Relaxed surfaces of AgAu8 (I4/mmm)

Miller indices refer to the conventional cell with roughly a = 8.9 Å, c = 4.1 Å. A slab's termination, or an adsorbate's site, needn't be the most stable one. Unless it was free, the lattice is the bulk crystal's, which may come from another functional.

A (301) slab (4 Ag and 32 Au atoms), relaxed in r2SCAN:
36
Lattice="8.7302 0 0 4.3651 7.5785 0 0 0 21.5472" pbc="T T F"
Au 2.906 1.678 7.209
Au 5.825 1.678 7.209
Au 8.73 1.675 7.176
Ag 4.365 4.208 7.156
Au 7.28 4.207 7.217
Au 10.18 4.207 7.217
Au 5.816 6.741 7.196
Au 8.73 6.73 7.221
Au 11.645 6.741 7.196
Ag 8.73 0.005 9.57
Au 4.365 2.533 9.572
Au 7.283 2.523 9.601
Au 10.177 2.523 9.601
Au 2.918 5.058 9.569
Au 5.813 5.058 9.569
Au 8.73 5.055 9.629
Au 7.272 7.576 9.613
Au 10.188 7.576 9.613
Au 1.447 0.853 11.946
Au 7.283 0.853 11.946
Au 2.907 3.379 11.935
Au 5.823 3.379 11.935
Au 4.365 5.9 11.918
Au 4.365 0.843 11.975
Ag 8.73 3.371 11.977
Au 7.283 5.896 11.978
Au 10.178 5.896 11.978
Au 2.906 1.698 14.338
Au 5.825 1.698 14.338
Au 4.365 4.225 14.326
Au 5.815 6.748 14.33
Au 11.646 6.748 14.33
Au 8.73 1.702 14.372
Au 7.28 4.213 14.351
Au 10.181 4.213 14.351
Ag 8.73 6.747 14.391

A (301) slab with O added as an adsorbate (4 Ag, 32 Au and 1 O atoms), relaxed in r2SCAN with the first 18 atoms held:
37
Lattice="8.7302 0 0 4.3651 7.5785 0 0 0 21.5472" pbc="T T F"
Au 8.73 1.675 5.926
Ag 4.365 4.208 5.906
Au 5.816 6.741 5.946
Au 11.645 6.741 5.946
Au 2.906 1.678 5.959
Au 5.825 1.678 5.959
Au 7.28 4.207 5.967
Au 10.18 4.207 5.967
Au 8.73 6.73 5.971
Ag 8.73 0.005 8.32
Au 4.365 2.533 8.322
Au 2.918 5.058 8.319
Au 5.813 5.058 8.319
Au 7.283 2.523 8.351
Au 10.177 2.523 8.351
Au 8.73 5.055 8.379
Au 7.272 7.576 8.363
Au 10.188 7.576 8.363
Au 4.365 5.88 10.645
Au 1.451 0.849 10.668
Au 4.365 0.805 10.723
Au 7.28 0.849 10.668
Au 2.87 3.378 10.689
Au 5.86 3.378 10.689
Au 7.295 5.881 10.75
Au 10.166 5.881 10.75
Ag 8.73 3.377 10.775
Au 4.366 4.155 13.007
Au 5.793 6.737 13.021
Au 11.668 6.737 13.021
Au 2.912 1.638 13.063
Au 5.819 1.638 13.063
Au 8.731 1.626 13.071
Au 7.113 4.129 13.169
Au 10.349 4.129 13.169
Ag 8.73 6.818 13.199
O 8.731 4.871 14.243

A (301) slab with O added as an adsorbate (4 Ag, 32 Au and 1 O atoms), relaxed in r2SCAN with the first 18 atoms held:
37
Lattice="8.7302 0 0 4.3651 7.5785 0 0 0 21.5472" pbc="T T F"
Au 8.73 1.675 5.926
Ag 4.365 4.208 5.906
Au 5.816 6.741 5.946
Au 11.645 6.741 5.946
Au 2.906 1.678 5.959
Au 5.825 1.678 5.959
Au 7.28 4.207 5.967
Au 10.18 4.207 5.967
Au 8.73 6.73 5.971
Ag 8.73 0.005 8.32
Au 4.365 2.533 8.322
Au 2.918 5.058 8.319
Au 5.813 5.058 8.319
Au 7.283 2.523 8.351
Au 10.177 2.523 8.351
Au 8.73 5.055 8.379
Au 7.272 7.576 8.363
Au 10.188 7.576 8.363
Au 4.354 5.91 10.642
Au 4.332 0.848 10.734
Au 1.444 0.866 10.721
Au 7.309 0.872 10.691
Au 2.905 3.372 10.7
Au 5.829 3.366 10.659
Au 7.29 5.895 10.707
Au 10.167 5.867 10.736
Ag 8.746 3.358 10.764
Au 5.819 1.679 13.046
Au 4.402 4.25 13.009
Au 7.252 4.232 13.048
Au 5.817 6.73 13.017
Au 11.627 6.758 13.038
Au 3.056 1.649 13.128
Au 10.209 4.375 13.13
Ag 8.716 6.744 13.139
Au 8.578 1.613 13.195
O 10.18 2.544 14.213

A (301) slab with O added as an adsorbate (4 Ag, 32 Au and 1 O atoms), relaxed in r2SCAN with the first 18 atoms held:
37
Lattice="8.7302 0 0 4.3651 7.5785 0 0 0 21.5472" pbc="T T F"
Au 8.73 1.675 5.926
Ag 4.365 4.208 5.906
Au 5.816 6.741 5.946
Au 11.645 6.741 5.946
Au 2.906 1.678 5.959
Au 5.825 1.678 5.959
Au 7.28 4.207 5.967
Au 10.18 4.207 5.967
Au 8.73 6.73 5.971
Ag 8.73 0.005 8.32
Au 4.365 2.533 8.322
Au 2.918 5.058 8.319
Au 5.813 5.058 8.319
Au 7.283 2.523 8.351
Au 10.177 2.523 8.351
Au 8.73 5.055 8.379
Au 7.272 7.576 8.363
Au 10.188 7.576 8.363
Au 4.365 5.876 10.632
Au 1.477 0.84 10.702
Au 7.254 0.84 10.702
Au 2.914 3.325 10.697
Au 5.816 3.325 10.697
Ag 8.73 3.363 10.681
Au 7.298 5.89 10.734
Au 10.163 5.89 10.734
Au 4.365 0.833 10.793
Au 8.73 1.692 13.015
Au 4.365 4.182 13.018
Au 5.783 6.657 13.037
Au 11.677 6.657 13.037
Au 7.277 4.172 13.054
Au 10.183 4.172 13.054
Ag 8.73 6.612 13.236
Au 2.722 1.637 13.256
Au 6.008 1.637 13.256
O 4.365 0.983 14.349

A (301) slab with OH added as an adsorbate (4 Ag, 32 Au, 1 H and 1 O atoms), relaxed in r2SCAN with the first 18 atoms held:
38
Lattice="8.7302 0 0 4.3651 7.5785 0 0 0 21.5472" pbc="T T F"
Au 8.73 1.675 5.926
Ag 4.365 4.208 5.906
Au 5.816 6.741 5.946
Au 11.645 6.741 5.946
Au 2.906 1.678 5.959
Au 5.825 1.678 5.959
Au 7.28 4.207 5.967
Au 10.18 4.207 5.967
Au 8.73 6.73 5.971
Ag 8.73 0.005 8.32
Au 4.365 2.533 8.322
Au 2.918 5.058 8.319
Au 5.813 5.058 8.319
Au 7.283 2.523 8.351
Au 10.177 2.523 8.351
Au 8.73 5.055 8.379
Au 7.272 7.576 8.363
Au 10.188 7.576 8.363
Au 4.365 5.903 10.632
Au 1.466 0.861 10.689
Au 7.264 0.861 10.689
Au 2.914 3.357 10.689
Au 5.816 3.357 10.689
Ag 8.73 3.378 10.699
Au 7.292 5.915 10.727
Au 10.168 5.915 10.727
Au 4.365 0.845 10.817
Au 4.365 4.232 13.019
Au 5.795 6.723 13.037
Au 11.665 6.723 13.037
Au 2.749 1.748 13.127
Au 5.981 1.748 13.127
Au 8.73 1.69 13.079
Au 7.28 4.224 13.068
Au 10.18 4.224 13.068
Ag 8.73 6.609 13.188
O 4.365 0.914 14.514
H 4.365 1.176 15.44

A (301) slab with OH added as an adsorbate (4 Ag, 32 Au, 1 H and 1 O atoms), relaxed in r2SCAN with the first 18 atoms held:
38
Lattice="8.7302 0 0 4.3651 7.5785 0 0 0 21.5472" pbc="T T F"
Au 8.73 1.675 5.926
Ag 4.365 4.208 5.906
Au 5.816 6.741 5.946
Au 11.645 6.741 5.946
Au 2.906 1.678 5.959
Au 5.825 1.678 5.959
Au 7.28 4.207 5.967
Au 10.18 4.207 5.967
Au 8.73 6.73 5.971
Ag 8.73 0.005 8.32
Au 4.365 2.533 8.322
Au 2.918 5.058 8.319
Au 5.813 5.058 8.319
Au 7.283 2.523 8.351
Au 10.177 2.523 8.351
Au 8.73 5.055 8.379
Au 7.272 7.576 8.363
Au 10.188 7.576 8.363
Au 1.45 0.839 10.664
Au 7.275 0.831 10.73
Au 5.831 3.335 10.686
Au 2.913 3.368 10.659
Ag 8.732 3.361 10.697
Au 4.353 5.898 10.662
Au 7.306 5.893 10.715
Au 4.383 0.821 10.759
Au 10.181 5.896 10.761
Au 2.894 1.695 13.037
Au 4.367 4.205 13.048
Au 8.762 1.698 13.055
Au 5.831 1.888 13.108
Au 7.322 4.22 13.077
Au 10.188 4.174 13.054
Au 11.828 6.631 13.083
Au 5.86 6.756 13.053
Ag 8.623 6.665 13.166
O 5.895 0.036 14.414
H 6.062 0.128 15.358

A (301) slab (3 Ag and 24 Au atoms), relaxed in RPBE:
27
Lattice="8.8922 0 0 4.4461 7.7204 0 0 0 19.2526" pbc="T T F"
Ag 4.446 4.284 7.124
Au 2.954 1.706 7.194
Au 5.938 1.706 7.194
Au 8.892 1.706 7.179
Au 7.419 4.282 7.208
Au 10.365 4.282 7.208
Au 5.924 6.865 7.188
Au 8.892 6.852 7.196
Au 11.861 6.865 7.188
Ag 0 0 9.626
Au 2.963 0 9.626
Au 5.929 0 9.626
Au 4.446 2.582 9.587
Au 7.423 2.574 9.648
Au 10.361 2.574 9.648
Au 2.977 5.147 9.604
Au 5.915 5.147 9.604
Au 8.892 5.139 9.666
Au 2.973 3.439 12.045
Au 5.919 3.439 12.045
Au 1.478 0.855 12.065
Au 4.446 0.869 12.056
Au 7.415 0.855 12.065
Ag 8.892 3.436 12.128
Au 4.446 6.014 12.074
Au 7.4 6.014 12.058
Au 10.385 6.014 12.058

A (301) slab with H added as an adsorbate (3 Ag, 24 Au and 1 H atoms), relaxed in RPBE with the first 18 atoms held:
28
Lattice="8.8922 0 0 4.4461 7.7204 0 0 0 19.2526" pbc="T T F"
Au 2.954 1.706 5.944
Au 5.938 1.706 5.944
Au 8.892 1.706 5.929
Ag 4.446 4.284 5.874
Au 5.924 6.865 5.938
Au 8.892 6.852 5.946
Au 11.861 6.865 5.938
Au 7.419 4.282 5.958
Au 10.365 4.282 5.958
Au 4.446 2.582 8.337
Ag 0 0 8.376
Au 2.963 0 8.376
Au 5.929 0 8.376
Au 7.423 2.574 8.398
Au 10.361 2.574 8.398
Au 2.977 5.147 8.354
Au 5.915 5.147 8.354
Au 8.892 5.139 8.416
Au 1.473 0.84 10.801
Au 4.465 0.887 10.797
Au 7.418 0.864 10.809
Au 5.928 3.435 10.8
Au 4.469 6.038 10.787
Au 7.383 6.009 10.797
Au 3.015 3.372 10.922
Ag 8.884 3.432 10.88
Au 10.362 6.081 10.899
H 10.701 4.486 11.667

A (301) slab with H added as an adsorbate (3 Ag, 24 Au and 1 H atoms), relaxed in RPBE with the first 18 atoms held:
28
Lattice="8.8922 0 0 4.4461 7.7204 0 0 0 19.2526" pbc="T T F"
Au 2.954 1.706 5.944
Au 5.938 1.706 5.944
Au 8.892 1.706 5.929
Ag 4.446 4.284 5.874
Au 5.924 6.865 5.938
Au 8.892 6.852 5.946
Au 11.861 6.865 5.938
Au 7.419 4.282 5.958
Au 10.365 4.282 5.958
Au 4.446 2.582 8.337
Ag 0 0 8.376
Au 2.963 0 8.376
Au 5.929 0 8.376
Au 7.423 2.574 8.398
Au 10.361 2.574 8.398
Au 2.977 5.147 8.354
Au 5.915 5.147 8.354
Au 8.892 5.139 8.416
Au 7.42 0.844 10.814
Au 5.946 3.442 10.782
Au 4.439 6.03 10.83
Au 7.403 5.998 10.791
Au 10.394 6.018 10.81
Au 1.429 0.809 10.894
Au 4.509 0.849 10.868
Ag 8.891 3.439 10.853
Au 2.98 3.527 10.881
H 2.956 1.766 11.508

A (301) slab with H added as an adsorbate (3 Ag, 24 Au and 1 H atoms), relaxed in RPBE with the first 18 atoms held:
28
Lattice="8.8922 0 0 4.4461 7.7204 0 0 0 19.2526" pbc="T T F"
Au 2.954 1.706 5.944
Au 5.938 1.706 5.944
Au 8.892 1.706 5.929
Ag 4.446 4.284 5.874
Au 5.924 6.865 5.938
Au 8.892 6.852 5.946
Au 11.861 6.865 5.938
Au 7.419 4.282 5.958
Au 10.365 4.282 5.958
Au 4.446 2.582 8.337
Ag 0 0 8.376
Au 2.963 0 8.376
Au 5.929 0 8.376
Au 7.423 2.574 8.398
Au 10.361 2.574 8.398
Au 2.977 5.147 8.354
Au 5.915 5.147 8.354
Au 8.892 5.139 8.416
Au 1.48 0.84 10.809
Au 4.438 0.872 10.8
Au 7.419 0.871 10.803
Au 5.937 3.429 10.798
Au 7.385 6.012 10.801
Au 2.975 3.365 10.891
Ag 8.882 3.43 10.862
Au 4.473 6.039 10.895
Au 10.326 6.054 10.876
H 11.78 5.101 11.57

A (301) slab with H added as an adsorbate (3 Ag, 24 Au and 1 H atoms), relaxed in RPBE with the first 18 atoms held:
28
Lattice="8.8922 0 0 4.4461 7.7204 0 0 0 19.2526" pbc="T T F"
Au 2.954 1.706 5.944
Au 5.938 1.706 5.944
Au 8.892 1.706 5.929
Ag 4.446 4.284 5.874
Au 5.924 6.865 5.938
Au 8.892 6.852 5.946
Au 11.861 6.865 5.938
Au 7.419 4.282 5.958
Au 10.365 4.282 5.958
Au 4.446 2.582 8.337
Ag 0 0 8.376
Au 2.963 0 8.376
Au 5.929 0 8.376
Au 7.423 2.574 8.398
Au 10.361 2.574 8.398
Au 2.977 5.147 8.354
Au 5.915 5.147 8.354
Au 8.892 5.139 8.416
Au 7.416 0.819 10.792
Au 1.47 0.856 10.809
Au 4.42 0.855 10.789
Au 2.928 3.436 10.792
Au 5.924 3.435 10.824
Au 4.427 6.042 10.809
Au 7.407 6.045 10.799
Au 10.38 6.002 10.808
Ag 8.891 3.44 10.869
H 6.052 3.458 12.416

A (301) slab with OH added as an adsorbate (3 Ag, 24 Au, 1 H and 1 O atoms), relaxed in RPBE with the first 18 atoms held:
29
Lattice="8.8922 0 0 4.4461 7.7204 0 0 0 19.2526" pbc="T T F"
Au 2.954 1.706 5.944
Au 5.938 1.706 5.944
Au 8.892 1.706 5.929
Ag 4.446 4.284 5.874
Au 5.924 6.865 5.938
Au 8.892 6.852 5.946
Au 11.861 6.865 5.938
Au 7.419 4.282 5.958
Au 10.365 4.282 5.958
Au 4.446 2.582 8.337
Ag 0 0 8.376
Au 2.963 0 8.376
Au 5.929 0 8.376
Au 7.423 2.574 8.398
Au 10.361 2.574 8.398
Au 2.977 5.147 8.354
Au 5.915 5.147 8.354
Au 8.892 5.139 8.416
Au 1.484 0.828 10.78
Au 4.466 0.872 10.828
Au 7.452 0.864 10.841
Au 3.146 3.321 10.752
Au 5.957 3.457 10.829
Au 4.486 6.036 10.781
Au 7.383 6.022 10.779
Au 10.377 6.215 10.778
Ag 8.779 3.36 10.876
O 10.475 4.339 12.135
H 10.642 4.431 13.09

A (301) slab with OH added as an adsorbate (3 Ag, 24 Au, 1 H and 1 O atoms), relaxed in RPBE with the first 18 atoms held:
29
Lattice="8.8922 0 0 4.4461 7.7204 0 0 0 19.2526" pbc="T T F"
Au 2.954 1.706 5.944
Au 5.938 1.706 5.944
Au 8.892 1.706 5.929
Ag 4.446 4.284 5.874
Au 5.924 6.865 5.938
Au 8.892 6.852 5.946
Au 11.861 6.865 5.938
Au 7.419 4.282 5.958
Au 10.365 4.282 5.958
Au 4.446 2.582 8.337
Ag 0 0 8.376
Au 2.963 0 8.376
Au 5.929 0 8.376
Au 7.423 2.574 8.398
Au 10.361 2.574 8.398
Au 2.977 5.147 8.354
Au 5.915 5.147 8.354
Au 8.892 5.139 8.416
Au 3.03 3.405 10.732
Au 7.275 6.073 10.736
Au 1.446 0.889 10.819
Au 4.401 0.921 10.819
Au 7.423 0.914 10.805
Au 5.911 3.466 10.804
Au 4.411 6.042 10.82
Au 10.363 6.179 10.778
Ag 8.851 3.427 10.946
O 9.712 4.941 12.502
H 10.508 4.603 12.952

A (301) slab with OH added as an adsorbate (3 Ag, 24 Au, 1 H and 1 O atoms), relaxed in RPBE with the first 18 atoms held:
29
Lattice="8.8922 0 0 4.4461 7.7204 0 0 0 19.2526" pbc="T T F"
Au 2.954 1.706 5.944
Au 5.938 1.706 5.944
Au 8.892 1.706 5.929
Ag 4.446 4.284 5.874
Au 5.924 6.865 5.938
Au 8.892 6.852 5.946
Au 11.861 6.865 5.938
Au 7.419 4.282 5.958
Au 10.365 4.282 5.958
Au 4.446 2.582 8.337
Ag 0 0 8.376
Au 2.963 0 8.376
Au 5.929 0 8.376
Au 7.423 2.574 8.398
Au 10.361 2.574 8.398
Au 2.977 5.147 8.354
Au 5.915 5.147 8.354
Au 8.892 5.139 8.416
Au 1.481 0.853 10.825
Au 4.447 0.894 10.781
Au 7.412 0.853 10.825
Au 2.997 3.401 10.782
Au 5.896 3.4 10.782
Au 4.447 6.019 10.822
Au 7.254 6.045 10.782
Au 10.533 6.047 10.783
Ag 8.892 3.289 10.893
O 8.893 5.235 12.238
H 8.885 5.492 13.176

A (301) slab with H added as an adsorbate (4 Ag, 32 Au and 1 H atoms), relaxed in r2SCAN with the first 18 atoms held:
37
Lattice="8.7302 0 0 4.3651 7.5785 0 0 0 21.5472" pbc="T T F"
Au 8.73 1.675 5.926
Ag 4.365 4.208 5.906
Au 5.816 6.741 5.946
Au 11.645 6.741 5.946
Au 2.906 1.678 5.959
Au 5.825 1.678 5.959
Au 7.28 4.207 5.967
Au 10.18 4.207 5.967
Au 8.73 6.73 5.971
Ag 8.73 0.005 8.32
Au 4.365 2.533 8.322
Au 2.918 5.058 8.319
Au 5.813 5.058 8.319
Au 7.283 2.523 8.351
Au 10.177 2.523 8.351
Au 8.73 5.055 8.379
Au 7.272 7.576 8.363
Au 10.188 7.576 8.363
Au 4.365 0.82 10.715
Au 1.444 0.854 10.685
Au 7.285 0.853 10.685
Au 2.888 3.378 10.687
Au 5.84 3.379 10.687
Ag 8.729 3.368 10.724
Au 4.364 5.895 10.656
Au 7.284 5.89 10.722
Au 10.175 5.889 10.723
Au 4.364 4.199 13.043
Au 2.914 1.66 13.06
Au 5.814 1.66 13.06
Au 8.729 1.665 13.064
Au 7.196 4.173 13.136
Au 10.261 4.172 13.137
Au 5.809 6.737 13.05
Au 11.649 6.737 13.051
Ag 8.729 6.755 13.143
H 8.729 4.717 13.887

A (301) slab with H added as an adsorbate (4 Ag, 32 Au and 1 H atoms), relaxed in r2SCAN with the first 18 atoms held:
37
Lattice="8.7302 0 0 4.3651 7.5785 0 0 0 21.5472" pbc="T T F"
Au 8.73 1.675 5.926
Ag 4.365 4.208 5.906
Au 5.816 6.741 5.946
Au 11.645 6.741 5.946
Au 2.906 1.678 5.959
Au 5.825 1.678 5.959
Au 7.28 4.207 5.967
Au 10.18 4.207 5.967
Au 8.73 6.73 5.971
Ag 8.73 0.005 8.32
Au 4.365 2.533 8.322
Au 2.918 5.058 8.319
Au 5.813 5.058 8.319
Au 7.283 2.523 8.351
Au 10.177 2.523 8.351
Au 8.73 5.055 8.379
Au 7.272 7.576 8.363
Au 10.188 7.576 8.363
Au 1.463 0.85 10.696
Au 4.365 0.836 10.713
Au 7.268 0.85 10.696
Au 2.916 3.35 10.692
Au 5.815 3.35 10.692
Ag 8.73 3.363 10.704
Au 4.365 5.889 10.65
Au 7.29 5.899 10.728
Au 10.17 5.899 10.728
Au 4.365 4.213 13.028
Au 8.73 1.679 13.069
Au 7.285 4.194 13.062
Au 10.176 4.194 13.062
Au 5.804 6.71 13.055
Ag 8.73 6.701 13.14
Au 11.656 6.71 13.055
Au 2.837 1.66 13.157
Au 5.894 1.66 13.157
H 4.365 1.243 13.98

A (301) slab with H added as an adsorbate (4 Ag, 32 Au and 1 H atoms), relaxed in r2SCAN with the first 18 atoms held:
37
Lattice="8.7302 0 0 4.3651 7.5785 0 0 0 21.5472" pbc="T T F"
Au 8.73 1.675 5.926
Ag 4.365 4.208 5.906
Au 5.816 6.741 5.946
Au 11.645 6.741 5.946
Au 2.906 1.678 5.959
Au 5.825 1.678 5.959
Au 7.28 4.207 5.967
Au 10.18 4.207 5.967
Au 8.73 6.73 5.971
Ag 8.73 0.005 8.32
Au 4.365 2.533 8.322
Au 2.918 5.058 8.319
Au 5.813 5.058 8.319
Au 7.283 2.523 8.351
Au 10.177 2.523 8.351
Au 8.73 5.055 8.379
Au 7.272 7.576 8.363
Au 10.188 7.576 8.363
Au 4.365 0.843 10.728
Au 1.459 0.859 10.689
Au 7.271 0.86 10.689
Au 2.914 3.373 10.685
Au 5.817 3.373 10.685
Ag 8.731 3.364 10.712
Au 4.366 5.882 10.665
Au 7.287 5.896 10.723
Au 10.175 5.896 10.723
Au 2.837 1.652 13.123
Au 5.894 1.653 13.122
Au 8.73 1.691 13.085
Au 7.291 4.214 13.06
Au 10.172 4.214 13.06
Au 4.366 4.289 13.112
Au 5.816 6.744 13.053
Ag 8.731 6.736 13.126
Au 11.645 6.744 13.053
H 4.364 2.498 13.773

A (301) slab with H added as an adsorbate (4 Ag, 32 Au and 1 H atoms), relaxed in r2SCAN with the first 18 atoms held:
37
Lattice="8.7302 0 0 4.3651 7.5785 0 0 0 21.5472" pbc="T T F"
Au 8.73 1.675 5.926
Ag 4.365 4.208 5.906
Au 5.816 6.741 5.946
Au 11.645 6.741 5.946
Au 2.906 1.678 5.959
Au 5.825 1.678 5.959
Au 7.28 4.207 5.967
Au 10.18 4.207 5.967
Au 8.73 6.73 5.971
Ag 8.73 0.005 8.32
Au 4.365 2.533 8.322
Au 2.918 5.058 8.319
Au 5.813 5.058 8.319
Au 7.283 2.523 8.351
Au 10.177 2.523 8.351
Au 8.73 5.055 8.379
Au 7.272 7.576 8.363
Au 10.188 7.576 8.363
Au 4.365 0.835 10.724
Au 7.275 0.839 10.698
Au 1.441 0.854 10.673
Au 2.884 3.397 10.695
Au 5.811 3.383 10.666
Ag 8.73 3.381 10.728
Au 4.34 5.907 10.677
Au 7.29 5.9 10.73
Au 10.171 5.895 10.721
Au 4.368 4.226 13.038
Au 5.803 6.76 13.045
Au 2.892 1.702 13.051
Au 5.802 1.726 13.064
Au 8.722 1.711 13.08
Au 7.254 4.22 13.076
Ag 8.695 6.77 13.146
Au 10.137 4.176 13.18
Au 11.65 6.826 13.157
H 10.503 5.747 13.981

A (301) slab with O2H added as an adsorbate (4 Ag, 32 Au, 1 H and 2 O atoms), relaxed in r2SCAN with the first 18 atoms held:
39
Lattice="8.7302 0 0 4.3651 7.5785 0 0 0 21.5472" pbc="T T F"
Au 8.73 1.675 5.926
Ag 4.365 4.208 5.906
Au 5.816 6.741 5.946
Au 11.645 6.741 5.946
Au 2.906 1.678 5.959
Au 5.825 1.678 5.959
Au 7.28 4.207 5.967
Au 10.18 4.207 5.967
Au 8.73 6.73 5.971
Ag 8.73 0.005 8.32
Au 4.365 2.533 8.322
Au 2.918 5.058 8.319
Au 5.813 5.058 8.319
Au 7.283 2.523 8.351
Au 10.177 2.523 8.351
Au 8.73 5.055 8.379
Au 7.272 7.576 8.363
Au 10.188 7.576 8.363
Au 4.363 5.893 10.642
Au 1.45 0.839 10.671
Au 4.363 0.829 10.707
Au 7.278 0.839 10.671
Au 2.877 3.384 10.697
Au 5.849 3.384 10.693
Au 7.293 5.881 10.749
Ag 8.731 3.365 10.757
Au 10.164 5.88 10.752
Au 11.654 6.716 13.047
Au 2.9 1.635 13.067
Au 5.823 1.633 13.062
Au 8.729 1.609 13.054
Au 7.152 4.115 13.108
Au 10.305 4.121 13.117
Au 4.362 4.203 13.053
Au 5.804 6.717 13.051
Ag 8.727 6.803 13.11
O 8.714 4.374 14.747
O 8.773 5.741 15.284
H 7.96 5.765 15.809

A (301) slab with O2H added as an adsorbate (4 Ag, 32 Au, 1 H and 2 O atoms), relaxed in r2SCAN with the first 18 atoms held:
39
Lattice="8.7302 0 0 4.3651 7.5785 0 0 0 21.5472" pbc="T T F"
Au 8.73 1.675 5.926
Ag 4.365 4.208 5.906
Au 5.816 6.741 5.946
Au 11.645 6.741 5.946
Au 2.906 1.678 5.959
Au 5.825 1.678 5.959
Au 7.28 4.207 5.967
Au 10.18 4.207 5.967
Au 8.73 6.73 5.971
Ag 8.73 0.005 8.32
Au 4.365 2.533 8.322
Au 2.918 5.058 8.319
Au 5.813 5.058 8.319
Au 7.283 2.523 8.351
Au 10.177 2.523 8.351
Au 8.73 5.055 8.379
Au 7.272 7.576 8.363
Au 10.188 7.576 8.363
Au 1.455 0.835 10.711
Au 7.279 0.843 10.666
Au 2.906 3.379 10.659
Au 5.816 3.368 10.665
Ag 8.736 3.357 10.701
Au 4.391 5.911 10.688
Au 10.153 5.898 10.733
Au 4.347 0.823 10.751
Au 7.287 5.883 10.762
Au 2.884 1.822 13.027
Au 7.276 4.112 13.04
Au 5.819 1.663 13.055
Au 8.717 1.671 13.085
Au 4.369 4.193 13.058
Au 10.144 4.215 13.087
Au 5.706 6.666 13.092
Au 11.611 6.74 13.051
Ag 8.776 6.691 13.182
O 7.15 6.869 14.807
O 2.88 0.662 15.294
H 2.04 0.755 15.768

A (301) slab with O2H added as an adsorbate (4 Ag, 32 Au, 1 H and 2 O atoms), relaxed in r2SCAN with the first 18 atoms held:
39
Lattice="8.7302 0 0 4.3651 7.5785 0 0 0 21.5472" pbc="T T F"
Au 8.73 1.675 5.926
Ag 4.365 4.208 5.906
Au 5.816 6.741 5.946
Au 11.645 6.741 5.946
Au 2.906 1.678 5.959
Au 5.825 1.678 5.959
Au 7.28 4.207 5.967
Au 10.18 4.207 5.967
Au 8.73 6.73 5.971
Ag 8.73 0.005 8.32
Au 4.365 2.533 8.322
Au 2.918 5.058 8.319
Au 5.813 5.058 8.319
Au 7.283 2.523 8.351
Au 10.177 2.523 8.351
Au 8.73 5.055 8.379
Au 7.272 7.576 8.363
Au 10.188 7.576 8.363
Au 7.276 0.846 10.73
Au 1.452 0.852 10.667
Au 2.915 3.381 10.661
Au 5.831 3.362 10.678
Ag 8.733 3.375 10.701
Au 4.362 5.909 10.658
Au 7.306 5.907 10.721
Au 4.383 0.834 10.76
Au 10.182 5.909 10.759
Au 2.889 1.714 13.041
Au 8.753 1.713 13.067
Au 5.825 1.901 13.082
Au 4.367 4.223 13.061
Au 7.323 4.243 13.086
Au 10.189 4.19 13.057
Au 11.822 6.647 13.062
Au 5.866 6.772 13.062
Ag 8.648 6.692 13.162
O 5.917 0.072 14.45
O 5.854 0.054 15.9
H 6.673 0.518 16.125

A (301) slab with O2H added as an adsorbate (4 Ag, 32 Au, 1 H and 2 O atoms), relaxed in r2SCAN with the first 18 atoms held:
39
Lattice="8.7302 0 0 4.3651 7.5785 0 0 0 21.5472" pbc="T T F"
Au 8.73 1.675 5.926
Ag 4.365 4.208 5.906
Au 5.816 6.741 5.946
Au 11.645 6.741 5.946
Au 2.906 1.678 5.959
Au 5.825 1.678 5.959
Au 7.28 4.207 5.967
Au 10.18 4.207 5.967
Au 8.73 6.73 5.971
Ag 8.73 0.005 8.32
Au 4.365 2.533 8.322
Au 2.918 5.058 8.319
Au 5.813 5.058 8.319
Au 7.283 2.523 8.351
Au 10.177 2.523 8.351
Au 8.73 5.055 8.379
Au 7.272 7.576 8.363
Au 10.188 7.576 8.363
Au 1.454 0.846 10.669
Au 7.284 0.844 10.731
Au 5.827 3.337 10.695
Au 2.911 3.372 10.656
Ag 8.733 3.372 10.699
Au 4.346 5.905 10.672
Au 7.291 5.892 10.708
Au 10.182 5.902 10.747
Au 4.382 0.828 10.75
Au 4.373 4.218 13.05
Au 5.859 6.768 13.049
Au 2.915 1.707 13.051
Au 8.791 1.727 13.053
Au 5.828 1.844 13.11
Au 7.323 4.226 13.078
Au 10.201 4.201 13.068
Ag 8.671 6.697 13.108
Au 11.781 6.666 13.088
O 6.396 0.334 14.719
O 9.55 7.291 15.279
H 9.94 6.582 15.811

A (301) slab (5 Ag and 40 Au atoms), relaxed in r2SCAN:
45
Lattice="8.7302 0 0 4.3651 7.5785 0 0 0 23.9261" pbc="T T F"
Ag 4.365 4.211 7.131
Au 2.907 1.683 7.183
Au 5.823 1.683 7.183
Au 8.73 1.68 7.153
Au 7.277 4.21 7.188
Au 10.183 4.21 7.188
Au 5.816 6.742 7.169
Au 8.73 6.737 7.187
Au 11.644 6.742 7.169
Au 2.907 0.001 9.604
Au 5.823 0.001 9.604
Ag 8.73 0.006 9.557
Au 4.365 2.54 9.573
Au 7.28 2.527 9.59
Au 10.18 2.527 9.59
Au 2.921 5.059 9.565
Au 5.809 5.059 9.565
Au 8.73 5.059 9.609
Au 1.45 0.856 11.948
Au 7.28 0.856 11.948
Au 4.365 5.901 11.94
Au 4.365 0.851 11.986
Au 2.907 3.376 11.963
Au 5.824 3.376 11.963
Ag 8.73 3.376 11.963
Au 7.28 5.896 11.978
Au 10.18 5.896 11.978
Au 8.73 1.693 14.317
Au 7.28 4.225 14.336
Au 10.18 4.225 14.336
Au 5.823 6.752 14.322
Au 11.638 6.752 14.322
Au 2.921 1.694 14.361
Au 5.809 1.694 14.361
Au 4.365 4.212 14.353
Ag 8.73 6.746 14.369
Au 8.73 0.015 16.739
Au 7.277 2.542 16.738
Au 10.183 2.542 16.738
Au 5.823 5.07 16.743
Au 11.637 5.07 16.743
Au 2.914 0.01 16.757
Au 5.816 0.01 16.757
Ag 4.365 2.542 16.795
Au 8.73 5.073 16.773
